Relaxed surfaces of Ir4Sb3Sn (Pmmn)

Miller indices refer to the conventional cell with roughly a = 4.0 Å, b = 5.6 Å, c = 13.9 Å. A slab's termination, or an adsorbate's site, needn't be the most stable one. Unless it was free, the lattice is the bulk crystal's, which may come from another functional.

A (102) slab (24 Ir, 18 Sb and 6 Sn atoms), relaxed in RPBE:
48
Lattice="5.6204 0 0 0 16.329 0 0 0 23.774" pbc="T T F"
Sb 4.215 8.204 7.21
Sb 4.215 16.243 7.165
Sb 4.215 12.268 7.296
Sn 4.215 4.037 7.525
Ir 0.021 1.874 8.38
Ir 2.789 1.874 8.38
Ir 0.017 6.201 8.411
Ir 2.793 6.201 8.411
Ir 2.814 10.206 8.493
Ir 5.616 10.206 8.493
Ir 0.007 14.322 8.514
Ir 2.803 14.322 8.514
Sn 1.405 4.025 9.392
Sb 1.405 8.172 9.545
Sb 1.405 12.253 9.49
Sb 1.405 0 9.655
Sb 4.215 6.128 10.648
Sn 4.215 1.995 10.678
Sb 4.215 10.198 10.728
Sb 4.215 14.3 10.749
Ir 0.011 4.111 11.795
Ir 2.799 4.111 11.795
Ir 2.82 8.148 11.907
Ir 5.61 8.148 11.907
Ir 0.01 12.246 11.867
Ir 2.8 12.246 11.867
Ir 2.821 16.283 11.979
Ir 5.609 16.283 11.979
Sb 1.405 6.094 13.025
Sb 1.405 10.196 13.046
Sn 1.405 2.069 13.096
Sb 1.405 14.266 13.126
Sb 4.215 4.064 14.119
Sb 4.215 12.222 14.229
Sb 4.215 8.14 14.284
Sn 4.215 0.04 14.382
Ir 2.818 6.071 15.26
Ir 5.613 6.071 15.26
Ir 0.004 10.188 15.281
Ir 2.806 10.188 15.281
Ir 2.831 2.19 15.394
Ir 5.599 2.19 15.394
Ir 2.827 14.192 15.363
Ir 5.603 14.192 15.363
Sn 1.405 0.028 16.249
Sb 1.405 8.126 16.478
Sb 1.405 4.15 16.609
Sb 1.405 12.19 16.564

A (102) slab with H added as an adsorbate (1 H, 48 Ir, 36 Sb and 12 Sn atoms), relaxed in RPBE with the first 56 atoms held:
97
Lattice="11.2409 0 0 0 16.329 0 0 0 23.774" pbc="T T F"
Sb 4.215 16.243 5.915
Sb 9.836 16.243 5.915
Sb 4.215 8.204 5.96
Sb 9.836 8.204 5.96
Sb 4.215 12.268 6.046
Sb 9.836 12.268 6.046
Sn 4.215 4.037 6.275
Sn 9.836 4.037 6.275
Ir 0.021 1.874 7.13
Ir 2.789 1.874 7.13
Ir 5.642 1.874 7.13
Ir 8.409 1.874 7.13
Ir 0.017 6.201 7.161
Ir 2.793 6.201 7.161
Ir 5.637 6.201 7.161
Ir 8.414 6.201 7.161
Ir 2.814 10.206 7.243
Ir 5.616 10.206 7.243
Ir 8.435 10.206 7.243
Ir 11.237 10.206 7.243
Ir 0.007 14.322 7.264
Ir 2.803 14.322 7.264
Ir 5.628 14.322 7.264
Ir 8.423 14.322 7.264
Sn 1.405 4.025 8.142
Sn 7.026 4.025 8.142
Sb 1.405 12.253 8.24
Sb 7.026 12.253 8.24
Sb 1.405 8.172 8.295
Sb 7.026 8.172 8.295
Sb 1.405 0 8.405
Sb 7.026 0 8.405
Sn 4.215 1.995 9.428
Sn 9.836 1.995 9.428
Sb 4.215 6.128 9.398
Sb 9.836 6.128 9.398
Sb 4.215 10.198 9.478
Sb 9.836 10.198 9.478
Sb 4.215 14.3 9.499
Sb 9.836 14.3 9.499
Ir 0.011 4.111 10.545
Ir 2.799 4.111 10.545
Ir 5.632 4.111 10.545
Ir 8.42 4.111 10.545
Ir 0.01 12.246 10.617
Ir 2.8 12.246 10.617
Ir 5.631 12.246 10.617
Ir 8.421 12.246 10.617
Ir 2.82 8.148 10.657
Ir 5.61 8.148 10.657
Ir 8.441 8.148 10.657
Ir 11.231 8.148 10.657
Ir 2.821 16.283 10.729
Ir 5.609 16.283 10.729
Ir 8.442 16.283 10.729
Ir 11.23 16.283 10.729
Sn 1.402 2.067 11.845
Sn 7.029 2.067 11.845
Sb 1.405 6.094 11.773
Sb 7.026 6.094 11.773
Sb 1.405 10.196 11.797
Sb 7.025 10.196 11.797
Sb 1.416 14.267 11.871
Sb 7.015 14.267 11.871
Sb 4.215 4.065 12.867
Sb 9.836 4.063 12.867
Sb 4.215 8.147 13.038
Sb 9.836 8.122 13.033
Sb 4.215 12.245 12.986
Sb 9.836 12.22 12.98
Sn 4.215 0.028 13.118
Sn 9.836 0.031 13.138
Ir 2.819 6.071 14.006
Ir 5.612 6.071 14.006
Ir 8.436 6.059 14.009
Ir 11.236 6.059 14.009
Ir 2.809 10.203 14.032
Ir 5.622 10.203 14.032
Ir 8.434 10.172 14.028
Ir 11.237 10.172 14.028
Ir 2.835 2.183 14.14
Ir 5.596 2.183 14.14
Ir 8.451 2.192 14.148
Ir 11.22 2.192 14.148
Ir 0.005 14.179 14.097
Ir 8.426 14.179 14.097
Ir 2.807 14.193 14.23
Ir 5.623 14.193 14.23
Sn 1.384 0.04 15.021
Sn 7.047 0.04 15.021
Sb 1.409 8.127 15.22
Sb 7.022 8.127 15.22
Sb 1.363 12.148 15.34
Sb 7.068 12.148 15.34
H 4.215 14.261 15.318
Sb 1.417 4.143 15.356
Sb 7.014 4.143 15.356

A (102) slab with H added as an adsorbate (1 H, 48 Ir, 36 Sb and 12 Sn atoms), relaxed in RPBE with the first 56 atoms held:
97
Lattice="11.2409 0 0 0 16.329 0 0 0 23.774" pbc="T T F"
Sb 4.215 16.243 5.915
Sb 9.836 16.243 5.915
Sb 4.215 8.204 5.96
Sb 9.836 8.204 5.96
Sb 4.215 12.268 6.046
Sb 9.836 12.268 6.046
Sn 4.215 4.037 6.275
Sn 9.836 4.037 6.275
Ir 0.021 1.874 7.13
Ir 2.789 1.874 7.13
Ir 5.642 1.874 7.13
Ir 8.409 1.874 7.13
Ir 0.017 6.201 7.161
Ir 2.793 6.201 7.161
Ir 5.637 6.201 7.161
Ir 8.414 6.201 7.161
Ir 2.814 10.206 7.243
Ir 5.616 10.206 7.243
Ir 8.435 10.206 7.243
Ir 11.237 10.206 7.243
Ir 0.007 14.322 7.264
Ir 2.803 14.322 7.264
Ir 5.628 14.322 7.264
Ir 8.423 14.322 7.264
Sn 1.405 4.025 8.142
Sn 7.026 4.025 8.142
Sb 1.405 12.253 8.24
Sb 7.026 12.253 8.24
Sb 1.405 8.172 8.295
Sb 7.026 8.172 8.295
Sb 1.405 0 8.405
Sb 7.026 0 8.405
Sn 4.215 1.995 9.428
Sn 9.836 1.995 9.428
Sb 4.215 6.128 9.398
Sb 9.836 6.128 9.398
Sb 4.215 10.198 9.478
Sb 9.836 10.198 9.478
Sb 4.215 14.3 9.499
Sb 9.836 14.3 9.499
Ir 0.011 4.111 10.545
Ir 2.799 4.111 10.545
Ir 5.632 4.111 10.545
Ir 8.42 4.111 10.545
Ir 0.01 12.246 10.617
Ir 2.8 12.246 10.617
Ir 5.631 12.246 10.617
Ir 8.421 12.246 10.617
Ir 2.82 8.148 10.657
Ir 5.61 8.148 10.657
Ir 8.441 8.148 10.657
Ir 11.231 8.148 10.657
Ir 2.821 16.283 10.729
Ir 5.609 16.283 10.729
Ir 8.442 16.283 10.729
Ir 11.23 16.283 10.729
Sn 1.396 2.068 11.846
Sn 7.023 2.068 11.844
Sb 1.4 6.094 11.769
Sb 7.02 6.094 11.769
Sb 1.406 10.196 11.794
Sb 7.027 10.196 11.795
Sb 1.41 14.268 11.869
Sb 7.01 14.266 11.87
Sb 4.14 4.071 12.878
Sb 9.757 4.071 12.88
Sb 4.32 8.147 13.045
Sb 9.945 8.123 13.039
Sb 4.148 12.239 12.99
Sb 9.77 12.216 12.984
Sn 4.259 0.032 13.117
Sn 9.889 0.034 13.138
Ir 0.003 5.967 14.018
Ir 5.618 5.981 14.014
Ir 2.812 6.173 13.999
Ir 8.428 6.169 14.001
Ir 2.806 10.113 14.029
Ir 8.431 10.082 14.027
Ir 0.003 10.259 14.032
Ir 5.63 10.287 14.038
Ir 2.842 2.116 14.144
Ir 8.461 2.121 14.149
Ir 5.607 2.261 14.141
Ir 0.013 14.123 14.097
Ir 8.433 14.233 14.096
Ir 11.231 2.271 14.15
Ir 5.63 14.136 14.228
Ir 2.812 14.244 14.228
Sn 1.312 0.042 15.02
Sn 6.968 0.041 15.007
Sb 1.323 8.127 15.236
Sb 6.933 8.13 15.238
Sb 1.466 12.144 15.345
Sb 7.17 12.148 15.339
H 4.22 14.253 15.311
Sb 1.531 4.147 15.358
Sb 7.132 4.147 15.352

A (102) slab (48 Ir, 36 Sb and 12 Sn atoms), relaxed in RPBE with the first 56 atoms held:
96
Lattice="11.2409 0 0 0 16.329 0 0 0 23.774" pbc="T T F"
Sb 4.215 16.243 5.915
Sb 9.836 16.243 5.915
Sb 4.215 8.204 5.96
Sb 9.836 8.204 5.96
Sb 4.215 12.268 6.046
Sb 9.836 12.268 6.046
Sn 4.215 4.037 6.275
Sn 9.836 4.037 6.275
Ir 0.021 1.874 7.13
Ir 2.789 1.874 7.13
Ir 5.642 1.874 7.13
Ir 8.409 1.874 7.13
Ir 0.017 6.201 7.161
Ir 2.793 6.201 7.161
Ir 5.637 6.201 7.161
Ir 8.414 6.201 7.161
Ir 2.814 10.206 7.243
Ir 5.616 10.206 7.243
Ir 8.435 10.206 7.243
Ir 11.237 10.206 7.243
Ir 0.007 14.322 7.264
Ir 2.803 14.322 7.264
Ir 5.628 14.322 7.264
Ir 8.423 14.322 7.264
Sn 1.405 4.025 8.142
Sn 7.026 4.025 8.142
Sb 1.405 12.253 8.24
Sb 7.026 12.253 8.24
Sb 1.405 8.172 8.295
Sb 7.026 8.172 8.295
Sb 1.405 0 8.405
Sb 7.026 0 8.405
Sn 4.215 1.995 9.428
Sn 9.836 1.995 9.428
Sb 4.215 6.128 9.398
Sb 9.836 6.128 9.398
Sb 4.215 10.198 9.478
Sb 9.836 10.198 9.478
Sb 4.215 14.3 9.499
Sb 9.836 14.3 9.499
Ir 0.011 4.111 10.545
Ir 2.799 4.111 10.545
Ir 5.632 4.111 10.545
Ir 8.42 4.111 10.545
Ir 0.01 12.246 10.617
Ir 2.8 12.246 10.617
Ir 5.631 12.246 10.617
Ir 8.421 12.246 10.617
Ir 2.82 8.148 10.657
Ir 5.61 8.148 10.657
Ir 8.441 8.148 10.657
Ir 11.231 8.148 10.657
Ir 2.821 16.283 10.729
Ir 5.609 16.283 10.729
Ir 8.442 16.283 10.729
Ir 11.23 16.283 10.729
Sn 1.401 2.07 11.845
Sn 7.022 2.07 11.843
Sb 1.399 6.096 11.768
Sb 7.018 6.094 11.767
Sb 1.403 10.196 11.797
Sb 7.028 10.195 11.796
Sb 1.4 14.267 11.875
Sb 7.018 14.267 11.874
Sb 4.117 4.084 12.882
Sb 9.744 4.078 12.886
Sb 4.349 8.142 13.042
Sb 9.966 8.15 13.042
Sb 4.129 12.222 12.985
Sb 9.747 12.227 12.99
Sn 9.903 0.041 13.136
Sn 4.277 0.054 13.128
Ir 5.621 5.962 14.017
Ir 11.239 5.971 14.017
Ir 2.806 6.21 13.997
Ir 8.429 6.208 13.993
Ir 2.808 10.076 14.025
Ir 8.426 10.083 14.032
Ir 0.01 10.302 14.043
Ir 5.63 10.297 14.036
Ir 8.461 2.107 14.149
Ir 5.613 2.304 14.141
Ir 11.237 2.289 14.147
Ir 5.609 14.124 14.116
Ir 11.239 14.114 14.114
Ir 2.835 14.271 14.117
Ir 8.445 14.27 14.114
Ir 2.842 2.118 14.152
Sn 1.317 0.035 14.984
Sn 6.919 0.04 14.983
Sb 1.298 8.14 15.249
Sb 6.921 8.135 15.245
Sb 1.54 12.188 15.313
Sb 7.139 12.194 15.31
Sb 1.544 4.167 15.354
Sb 7.178 4.162 15.352

A (102) slab with S added as an adsorbate (48 Ir, 1 S, 36 Sb and 12 Sn atoms), relaxed in RPBE with the first 56 atoms held:
97
Lattice="11.2409 0 0 0 16.329 0 0 0 23.774" pbc="T T F"
Sb 4.215 16.243 5.915
Sb 9.836 16.243 5.915
Sb 4.215 8.204 5.96
Sb 9.836 8.204 5.96
Sb 4.215 12.268 6.046
Sb 9.836 12.268 6.046
Sn 4.215 4.037 6.275
Sn 9.836 4.037 6.275
Ir 0.021 1.874 7.13
Ir 2.789 1.874 7.13
Ir 5.642 1.874 7.13
Ir 8.409 1.874 7.13
Ir 0.017 6.201 7.161
Ir 2.793 6.201 7.161
Ir 5.637 6.201 7.161
Ir 8.414 6.201 7.161
Ir 2.814 10.206 7.243
Ir 5.616 10.206 7.243
Ir 8.435 10.206 7.243
Ir 11.237 10.206 7.243
Ir 0.007 14.322 7.264
Ir 2.803 14.322 7.264
Ir 5.628 14.322 7.264
Ir 8.423 14.322 7.264
Sn 1.405 4.025 8.142
Sn 7.026 4.025 8.142
Sb 1.405 12.253 8.24
Sb 7.026 12.253 8.24
Sb 1.405 8.172 8.295
Sb 7.026 8.172 8.295
Sb 1.405 0 8.405
Sb 7.026 0 8.405
Sn 4.215 1.995 9.428
Sn 9.836 1.995 9.428
Sb 4.215 6.128 9.398
Sb 9.836 6.128 9.398
Sb 4.215 10.198 9.478
Sb 9.836 10.198 9.478
Sb 4.215 14.3 9.499
Sb 9.836 14.3 9.499
Ir 0.011 4.111 10.545
Ir 2.799 4.111 10.545
Ir 5.632 4.111 10.545
Ir 8.42 4.111 10.545
Ir 0.01 12.246 10.617
Ir 2.8 12.246 10.617
Ir 5.631 12.246 10.617
Ir 8.421 12.246 10.617
Ir 2.82 8.148 10.657
Ir 5.61 8.148 10.657
Ir 8.441 8.148 10.657
Ir 11.231 8.148 10.657
Ir 2.821 16.283 10.729
Ir 5.609 16.283 10.729
Ir 8.442 16.283 10.729
Ir 11.23 16.283 10.729
Sn 1.402 2.066 11.846
Sn 7.029 2.066 11.846
Sb 1.407 6.092 11.776
Sb 7.024 6.092 11.776
Sb 1.416 10.197 11.786
Sb 7.015 10.197 11.786
Sb 1.418 14.268 11.898
Sb 7.013 14.268 11.898
Sb 4.215 4.053 12.875
Sb 9.836 4.07 12.855
Sb 9.836 8.071 13.027
Sb 4.215 8.17 13.044
Sb 4.215 12.249 13.007
Sb 9.836 12.209 12.971
Sn 9.836 0.043 13.126
Sn 4.215 16.318 13.126
Ir 0.002 6.034 14.019
Ir 8.428 6.034 14.019
Ir 2.826 6.08 14.003
Ir 5.605 6.08 14.003
Ir 8.447 10.137 13.99
Ir 11.224 10.137 13.99
Ir 2.793 10.218 14.039
Ir 5.637 10.218 14.039
Ir 2.842 2.144 14.14
Ir 5.589 2.144 14.14
Ir 8.456 2.221 14.145
Ir 11.215 2.221 14.145
Ir 8.445 14.169 14.128
Ir 11.227 14.169 14.128
Ir 2.789 14.194 14.354
Ir 5.642 14.194 14.354
Sn 1.316 0.056 15.029
Sn 7.115 0.056 15.029
Sb 1.41 8.12 15.221
Sb 7.02 8.12 15.221
Sb 1.467 4.13 15.352
Sb 6.963 4.13 15.352
Sb 1.269 12.08 15.373
Sb 7.162 12.08 15.373
S 4.215 14.087 16.126

A (102) slab (48 Ir, 36 Sb and 12 Sn atoms), relaxed in RPBE with the first 56 atoms held:
96
Lattice="11.2409 0 0 0 16.329 0 0 0 23.774" pbc="T T F"
Sb 4.215 16.243 5.915
Sb 9.836 16.243 5.915
Sb 4.215 8.204 5.96
Sb 9.836 8.204 5.96
Sb 4.215 12.268 6.046
Sb 9.836 12.268 6.046
Sn 4.215 4.037 6.275
Sn 9.836 4.037 6.275
Ir 0.021 1.874 7.13
Ir 2.789 1.874 7.13
Ir 5.642 1.874 7.13
Ir 8.409 1.874 7.13
Ir 0.017 6.201 7.161
Ir 2.793 6.201 7.161
Ir 5.637 6.201 7.161
Ir 8.414 6.201 7.161
Ir 2.814 10.206 7.243
Ir 5.616 10.206 7.243
Ir 8.435 10.206 7.243
Ir 11.237 10.206 7.243
Ir 0.007 14.322 7.264
Ir 2.803 14.322 7.264
Ir 5.628 14.322 7.264
Ir 8.423 14.322 7.264
Sn 1.405 4.025 8.142
Sn 7.026 4.025 8.142
Sb 1.405 12.253 8.24
Sb 7.026 12.253 8.24
Sb 1.405 8.172 8.295
Sb 7.026 8.172 8.295
Sb 1.405 0 8.405
Sb 7.026 0 8.405
Sn 4.215 1.995 9.428
Sn 9.836 1.995 9.428
Sb 4.215 6.128 9.398
Sb 9.836 6.128 9.398
Sb 4.215 10.198 9.478
Sb 9.836 10.198 9.478
Sb 4.215 14.3 9.499
Sb 9.836 14.3 9.499
Ir 0.011 4.111 10.545
Ir 2.799 4.111 10.545
Ir 5.632 4.111 10.545
Ir 8.42 4.111 10.545
Ir 0.01 12.246 10.617
Ir 2.8 12.246 10.617
Ir 5.631 12.246 10.617
Ir 8.421 12.246 10.617
Ir 2.82 8.148 10.657
Ir 5.61 8.148 10.657
Ir 8.441 8.148 10.657
Ir 11.231 8.148 10.657
Ir 2.821 16.283 10.729
Ir 5.609 16.283 10.729
Ir 8.442 16.283 10.729
Ir 11.23 16.283 10.729
Sn 1.405 2.069 11.848
Sn 7.025 2.069 11.848
Sb 1.406 6.094 11.775
Sb 7.025 6.094 11.775
Sb 1.403 10.195 11.798
Sb 7.028 10.195 11.798
Sb 1.405 14.266 11.877
Sb 7.025 14.266 11.877
Sb 4.215 4.066 12.869
Sb 9.836 4.065 12.867
Sb 4.215 8.142 13.034
Sb 9.836 8.139 13.035
Sb 4.215 12.223 12.981
Sb 9.836 12.224 12.98
Sn 4.215 0.044 13.133
Sn 9.836 0.047 13.134
Ir 2.819 6.072 14.008
Ir 5.612 6.072 14.008
Ir 8.438 6.067 14.008
Ir 11.234 6.067 14.008
Ir 0.001 10.189 14.034
Ir 2.806 10.187 14.031
Ir 5.625 10.187 14.031
Ir 8.429 10.189 14.034
Ir 2.832 2.196 14.149
Ir 5.599 2.196 14.149
Ir 8.451 2.198 14.149
Ir 11.221 2.198 14.149
Ir 2.828 14.196 14.114
Ir 5.603 14.196 14.114
Ir 8.448 14.196 14.113
Ir 11.223 14.196 14.113
Sn 1.404 0.033 14.994
Sn 7.027 0.033 14.994
Sb 1.404 8.127 15.225
Sb 7.027 8.127 15.225
Sb 1.406 12.194 15.308
Sb 7.025 12.194 15.308
Sb 1.408 4.155 15.363
Sb 7.023 4.155 15.363
